Relaxed structures: Fm-3m SrTe(100) on P-4m2 CdZnTe2(100) [zincblende (110)]

6 cells of SrTe(100) on 5 of CdZnTe2(100), with [01-3] along [02-1]; the film is strained by +4.9% and +0.7% in the plane and −0.7% along its normal. The learned potential PET-MAD placed the film on the substrate, for up to three pairs of terminations. DFT then relaxed up to 6 Å on each side of the interface, with the rest of the substrate held and the rest of the film rigid, and the same atoms of each slab alone.

The interface (25 Cd, 36 Sr, 86 Te and 25 Zn atoms), relaxed in r2SCAN+rVV10:
172
Lattice="-8.861 6.3806 0 -4.4305 -12.7613 0 0 0 53.76" pbc="T T F"
Te -4.432 -11.117 7.019
Te -8.863 -4.736 7.019
Te -4.432 -4.736 7.019
Te -8.863 1.645 7.019
Te -4.432 1.645 7.019
Zn -6.649 -9.983 7.808
Zn -11.079 -3.602 7.808
Zn -6.649 -3.602 7.808
Zn -2.219 -3.603 7.808
Zn -6.649 2.778 7.808
Cd -4.429 -12.674 9.363
Cd -8.86 -6.293 9.363
Cd -4.429 -6.293 9.363
Cd -8.86 0.088 9.363
Cd -4.429 0.088 9.363
Te -6.646 -8.044 9.533
Te -11.077 -1.663 9.533
Te -6.646 -1.663 9.533
Te -2.216 -1.663 9.533
Te -6.646 4.718 9.533
Te -4.431 -11.034 11.688
Zn -6.646 -9.571 11.688
Te -8.861 -4.653 11.688
Te -4.431 -4.653 11.688
Zn -11.076 -3.19 11.688
Zn -6.646 -3.19 11.688
Zn -2.215 -3.19 11.688
Te -8.861 1.727 11.688
Te -4.431 1.727 11.688
Zn -6.646 3.19 11.688
Te -6.646 -8.108 13.903
Cd -8.861 -6.381 13.903
Cd -4.431 -6.381 13.903
Te -11.076 -1.727 13.903
Te -6.646 -1.727 13.903
Te -2.215 -1.727 13.903
Cd -8.861 0 13.903
Cd -4.431 0 13.903
Cd 0 0 13.903
Te -6.646 4.653 13.903
Te -4.431 -11.034 16.119
Zn -6.646 -9.571 16.119
Te -8.861 -4.653 16.119
Te -4.431 -4.653 16.119
Zn -11.076 -3.19 16.119
Zn -6.646 -3.19 16.119
Zn -2.215 -3.19 16.119
Te -8.861 1.727 16.119
Te -4.431 1.727 16.119
Zn -6.646 3.19 16.119
Te -6.646 -8.108 18.334
Cd -8.861 -6.381 18.334
Cd -4.431 -6.381 18.334
Te -11.076 -1.727 18.334
Te -6.646 -1.727 18.334
Te -2.215 -1.727 18.334
Cd -8.861 0 18.334
Cd -4.431 0 18.334
Cd 0 0 18.334
Te -6.646 4.653 18.334
Te -4.431 -11.034 20.549
Zn -6.646 -9.571 20.549
Te -8.861 -4.653 20.549
Te -4.431 -4.653 20.549
Zn -11.076 -3.19 20.549
Zn -6.646 -3.19 20.549
Zn -2.215 -3.19 20.549
Te -8.861 1.727 20.549
Te -4.431 1.727 20.549
Zn -6.646 3.19 20.549
Te -6.632 -8.02 22.695
Te -6.623 -1.736 22.745
Te -2.24 -1.749 22.747
Te -11.111 -1.632 22.676
Te -6.614 4.655 22.733
Cd -8.864 6.322 22.747
Cd -8.862 -6.321 22.78
Cd -8.829 -0.014 22.764
Cd -4.437 0.017 22.787
Cd -4.443 -6.222 22.916
Zn -6.741 -9.61 24.768
Zn -11.118 -3.132 24.816
Te -4.458 -10.961 24.854
Zn -6.705 3.179 24.932
Te -8.811 -4.499 24.969
Zn -2.105 -3.17 24.971
Te -8.849 1.649 25.013
Te -4.476 1.678 25.037
Zn -6.541 -3.015 25.057
Te -4.42 -4.617 25.276
Cd -8.915 -6.833 26.376
Te -11.116 -1.787 27.041
Te -6.806 -8.429 27.08
Te -1.92 -1.746 27.133
Te -6.801 4.694 27.057
Cd -4.321 -12.435 27.18
Cd -4.183 -0.185 27.182
Cd -4.624 -6.713 27.266
Te -6.61 -1.536 27.251
Cd -9.05 0.072 27.345
Te -12.481 -5.032 29.886
Te -9.933 1.286 29.9
Sr -4.782 -3.542 30.037
Sr -8.858 4.448 30.03
Sr -6.818 -10.074 30.168
Te -5.46 -6.773 30.192
Sr -9.033 -6.129 30.245
Te -3.538 -0.428 30.249
Sr -11.169 -1.864 30.261
Sr -6.755 0.287 30.303
Te -8.066 -2.994 30.394
Te -5.591 3.448 30.393
Te -4.507 -3.816 33.417
Sr -10.103 1.407 33.436
Te -9.031 4.594 33.411
Te -6.706 -10.197 33.485
Sr -5.628 -6.996 33.503
Te -9.033 -6.048 33.507
Sr -12.365 -4.994 33.45
Te -11.252 -1.784 33.521
Sr -3.447 -0.631 33.508
Sr -7.904 -2.857 33.56
Te -6.825 0.339 33.55
Sr -5.679 3.527 33.561
Sr -6.784 -10.263 36.806
Te -5.676 -7.073 36.806
Sr -8.999 -6.009 36.806
Te -12.322 -4.946 36.806
Sr -4.569 -3.883 36.806
Te -7.892 -2.819 36.806
Sr -11.215 -1.756 36.806
Te -3.461 -0.692 36.806
Sr -6.784 0.371 36.806
Te -10.107 1.435 36.806
Te -5.676 3.561 36.806
Sr -8.999 4.625 36.806
Te -6.784 -10.263 40.123
Sr -5.676 -7.073 40.123
Te -8.999 -6.009 40.123
Sr -12.322 -4.946 40.123
Te -4.569 -3.883 40.123
Sr -7.892 -2.819 40.123
Te -11.215 -1.756 40.123
Sr -3.461 -0.692 40.123
Te -6.784 0.371 40.123
Sr -10.107 1.435 40.123
Sr -5.676 3.561 40.123
Te -8.999 4.625 40.123
Sr -6.773 -10.261 43.448
Te -5.673 -7.072 43.408
Sr -8.988 -6.008 43.448
Te -12.319 -4.945 43.408
Sr -4.557 -3.881 43.448
Te -7.888 -2.818 43.408
Sr -11.203 -1.754 43.448
Te -3.458 -0.691 43.408
Sr -6.773 0.373 43.448
Te -10.104 1.436 43.408
Te -5.673 3.563 43.408
Sr -8.988 4.627 43.448
Sr -5.668 -7.074 46.639
Sr -12.313 -4.948 46.639
Sr -7.883 -2.821 46.639
Sr -3.452 -0.694 46.639
Sr -10.098 1.433 46.639
Sr -5.668 3.56 46.639
Te -6.777 -10.264 46.763
Te -8.992 -6.01 46.763
Te -4.562 -3.883 46.763
Te -11.207 -1.756 46.763
Te -6.777 0.371 46.763
Te -8.992 4.624 46.763

The strained slab of Fm-3m SrTe(100) alone (36 Sr and 36 Te atoms), relaxed in r2SCAN+rVV10:
72
Lattice="-8.861 6.3806 0 -4.4305 -12.7613 0 0 0 30.24" pbc="T T F"
Te -5.673 -7.071 6.822
Te -12.319 -4.944 6.822
Te -7.889 -2.817 6.822
Te -3.458 -0.69 6.822
Te -10.104 1.437 6.822
Te -5.673 3.563 6.822
Sr -6.78 -10.263 6.946
Sr -8.995 -6.009 6.946
Sr -4.564 -3.882 6.946
Sr -11.21 -1.755 6.946
Sr -6.78 0.371 6.946
Sr -8.995 4.625 6.946
Sr -5.676 -7.071 10.136
Sr -12.322 -4.944 10.136
Sr -7.891 -2.818 10.136
Sr -3.461 -0.691 10.136
Sr -10.107 1.436 10.136
Sr -5.676 3.563 10.136
Te -6.785 -10.261 10.176
Te -9 -6.007 10.176
Te -4.57 -3.88 10.176
Te -11.215 -1.753 10.176
Te -6.785 0.374 10.176
Te -9 4.627 10.176
Sr -6.788 -10.261 13.461
Te -5.68 -7.07 13.461
Sr -9.003 -6.007 13.461
Te -12.326 -4.943 13.461
Sr -4.573 -3.88 13.461
Te -7.896 -2.816 13.461
Sr -11.219 -1.753 13.461
Te -3.465 -0.689 13.461
Sr -6.788 0.374 13.461
Te -10.111 1.437 13.461
Te -5.68 3.564 13.461
Sr -9.003 4.628 13.461
Te -6.788 -10.261 16.778
Sr -5.68 -7.07 16.778
Te -9.003 -6.007 16.778
Sr -12.326 -4.943 16.778
Te -4.573 -3.88 16.778
Sr -7.896 -2.816 16.778
Te -11.219 -1.753 16.778
Sr -3.465 -0.689 16.778
Te -6.788 0.374 16.778
Sr -10.111 1.437 16.778
Sr -5.68 3.564 16.778
Te -9.003 4.628 16.778
Sr -6.777 -10.259 20.103
Te -5.677 -7.069 20.063
Sr -8.992 -6.005 20.103
Te -12.323 -4.942 20.063
Sr -4.561 -3.878 20.103
Te -7.892 -2.815 20.063
Sr -11.207 -1.751 20.103
Te -3.462 -0.688 20.063
Sr -6.777 0.376 20.103
Te -10.108 1.439 20.063
Te -5.677 3.566 20.063
Sr -8.992 4.63 20.103
Sr -5.672 -7.072 23.294
Sr -12.317 -4.945 23.294
Sr -7.887 -2.818 23.294
Sr -3.456 -0.691 23.294
Sr -10.102 1.436 23.294
Sr -5.672 3.563 23.294
Te -6.781 -10.261 23.418
Te -8.996 -6.007 23.418
Te -4.566 -3.88 23.418
Te -11.211 -1.754 23.418
Te -6.781 0.373 23.418
Te -8.996 4.627 23.418

The interface (25 Cd, 36 Sr, 86 Te and 25 Zn atoms), relaxed in r2SCAN+rVV10:
172
Lattice="-8.861 6.3806 0 -4.4305 -12.7613 0 0 0 53.76" pbc="T T F"
Te -6.65 -8.296 6.84
Te -11.08 -1.916 6.84
Te -6.65 -1.916 6.84
Te -2.219 -1.916 6.84
Te -6.65 4.465 6.84
Cd -8.865 -6.842 7.56
Cd -4.434 -6.842 7.56
Cd -8.865 -0.461 7.56
Cd -4.434 -0.461 7.56
Cd -8.865 5.92 7.56
Zn -6.648 -9.532 9.146
Zn -11.079 -3.151 9.146
Zn -6.648 -3.151 9.146
Zn -2.218 -3.151 9.146
Zn -6.648 3.23 9.146
Te -4.434 -11.014 9.206
Te -8.864 -4.633 9.206
Te -4.434 -4.633 9.206
Te -8.864 1.747 9.206
Te -4.434 1.747 9.206
Te -6.646 -8.108 11.41
Cd -8.861 -6.381 11.41
Cd -4.431 -6.381 11.41
Te -11.076 -1.727 11.41
Te -6.646 -1.727 11.41
Te -2.215 -1.727 11.41
Cd -8.861 0 11.41
Cd -4.431 0 11.41
Cd 0 0 11.41
Te -6.646 4.653 11.41
Te -4.431 -11.034 13.625
Zn -6.646 -9.571 13.625
Te -8.861 -4.653 13.625
Te -4.431 -4.653 13.625
Zn -11.076 -3.19 13.625
Zn -6.646 -3.19 13.625
Zn -2.215 -3.19 13.625
Te -8.861 1.727 13.625
Te -4.431 1.727 13.625
Zn -6.646 3.19 13.625
Te -6.646 -8.108 15.84
Cd -8.861 -6.381 15.84
Cd -4.431 -6.381 15.84
Te -11.076 -1.727 15.84
Te -6.646 -1.727 15.84
Te -2.215 -1.727 15.84
Cd -8.861 0 15.84
Cd -4.431 0 15.84
Cd 0 0 15.84
Te -6.646 4.653 15.84
Te -4.431 -11.034 18.055
Zn -6.646 -9.571 18.055
Te -8.861 -4.653 18.055
Te -4.431 -4.653 18.055
Zn -11.076 -3.19 18.055
Zn -6.646 -3.19 18.055
Zn -2.215 -3.19 18.055
Te -8.861 1.727 18.055
Te -4.431 1.727 18.055
Zn -6.646 3.19 18.055
Te -6.646 -8.108 20.271
Cd -8.861 -6.381 20.271
Cd -4.431 -6.381 20.271
Te -11.076 -1.727 20.271
Te -6.646 -1.727 20.271
Te -2.215 -1.727 20.271
Cd -8.861 0 20.271
Cd -4.431 0 20.271
Cd 0 0 20.271
Te -6.646 4.653 20.271
Zn -6.655 -3.245 22.417
Zn -2.211 -3.207 22.439
Te -4.423 -11.034 22.491
Zn -6.642 -9.566 22.477
Te -8.859 -4.714 22.547
Te -4.423 -4.677 22.469
Zn -11.054 -3.193 22.526
Te -8.867 1.697 22.521
Te -4.423 1.728 22.491
Zn -6.649 3.173 22.45
Te -6.645 -1.633 24.513
Te -2.187 -1.624 24.573
Te -6.604 4.692 24.637
Te -6.639 -8.128 24.715
Cd -4.36 -6.429 24.682
Cd -13.22 -6.306 24.775
Te -11.097 -1.85 24.828
Cd -8.973 -0.06 24.765
Cd -4.441 0.06 24.765
Cd -8.806 -6.318 24.916
Zn -2.201 -3.624 26.191
Zn -6.552 -3.542 26.223
Zn -6.694 2.718 26.296
Zn -6.672 -10.068 26.483
Te -4.387 -4.769 26.922
Te -8.914 1.583 27.039
Te -4.409 -11.186 27.103
Te -8.732 -4.584 27.118
Te -4.511 1.583 27.149
Zn -11.075 -3.216 27.222
Te -11.262 -2.424 29.796
Sr -12.435 -5.745 30.342
Te -6.83 -0.463 30.31
Sr -10.086 0.759 30.31
Te -9.086 3.917 30.326
Te -9.102 -6.866 30.388
Sr -7.873 -3.672 30.375
Sr -5.701 2.731 30.437
Te -6.815 -10.964 30.452
Sr -5.825 -7.76 30.45
Sr -3.54 -1.414 30.475
Te -4.62 -4.618 30.558
Te -12.362 -5.672 33.648
Sr -6.85 -0.417 33.642
Te -10.155 0.641 33.627
Sr -9.053 3.868 33.648
Sr -6.835 -11.017 33.701
Te -5.679 -7.843 33.687
Sr -9.081 -6.798 33.667
Sr -4.613 -4.636 33.743
Te -8.01 -3.595 33.663
Sr -11.255 -2.519 33.675
Te -3.508 -1.442 33.713
Te -5.758 2.772 33.697
Sr -5.733 -7.84 36.988
Te -9.056 -6.777 36.988
Sr -12.379 -5.713 36.988
Te -4.625 -4.65 36.988
Sr -7.948 -3.586 36.988
Te -11.271 -2.523 36.988
Sr -3.518 -1.46 36.988
Te -6.841 -0.396 36.988
Sr -10.163 0.667 36.988
Te -2.41 1.731 36.988
Sr -5.733 2.794 36.988
Te -9.056 3.858 36.988
Te -5.733 -7.84 40.305
Sr -9.056 -6.777 40.305
Te -12.379 -5.713 40.305
Sr -4.625 -4.65 40.305
Te -7.948 -3.586 40.305
Sr -11.271 -2.523 40.305
Te -3.518 -1.46 40.305
Sr -6.841 -0.396 40.305
Te -10.163 0.667 40.305
Sr -2.41 1.731 40.305
Te -5.733 2.794 40.305
Sr -9.056 3.858 40.305
Sr -5.722 -7.838 43.631
Te -9.053 -6.775 43.59
Sr -12.367 -5.712 43.631
Te -4.622 -4.648 43.59
Sr -7.937 -3.585 43.631
Te -11.268 -2.521 43.59
Sr -3.506 -1.458 43.631
Te -6.837 -0.394 43.59
Sr -10.152 0.669 43.631
Te -2.407 1.732 43.59
Sr -5.722 2.796 43.631
Te -9.053 3.859 43.59
Sr -9.047 -6.778 46.821
Sr -4.617 -4.651 46.821
Sr -11.262 -2.524 46.821
Sr -6.832 -0.397 46.821
Sr -2.401 1.729 46.821
Sr -9.047 3.856 46.821
Te -5.726 -7.841 46.946
Te -12.372 -5.714 46.946
Te -7.941 -3.587 46.946
Te -3.51 -1.46 46.946
Te -10.156 0.667 46.946
Te -5.726 2.794 46.946
